Relaxed surfaces of SiSO4 (Pnma)

Miller indices refer to the conventional cell with roughly a = 5.2 Å, b = 5.0 Å, c = 12.9 Å. A slab's termination, or an adsorbate's site, needn't be the most stable one. Unless it was free, the lattice is the bulk crystal's, which may come from another functional.

A (001) slab (16 O, 4 S and 4 Si atoms), relaxed in r2SCAN+rVV10:
24
Lattice="5.0291 0 0 0 5.2523 0 0 0 27.3482" pbc="T T F"
O 1.257 0.339 7.084
S 1.257 0.714 8.461
O 0.071 1.835 8.643
O 2.444 1.835 8.643
Si 3.772 1.763 9.581
O 3.772 0.408 10.43
O 3.772 3.052 10.529
Si 3.772 4.389 11.397
O 0.077 4.493 12.332
O 2.437 4.493 12.332
S 1.257 3.443 12.682
O 3.772 1.888 13.219
O 1.257 3.364 14.129
S 3.772 1.809 14.666
O 2.592 0.759 15.016
O 4.952 0.759 15.016
Si 1.257 0.863 15.951
O 1.257 2.201 16.819
O 1.257 4.844 16.918
Si 1.257 3.489 17.768
O 2.585 3.417 18.705
O 4.958 3.417 18.705
S 3.772 4.538 18.887
O 3.772 4.913 20.264
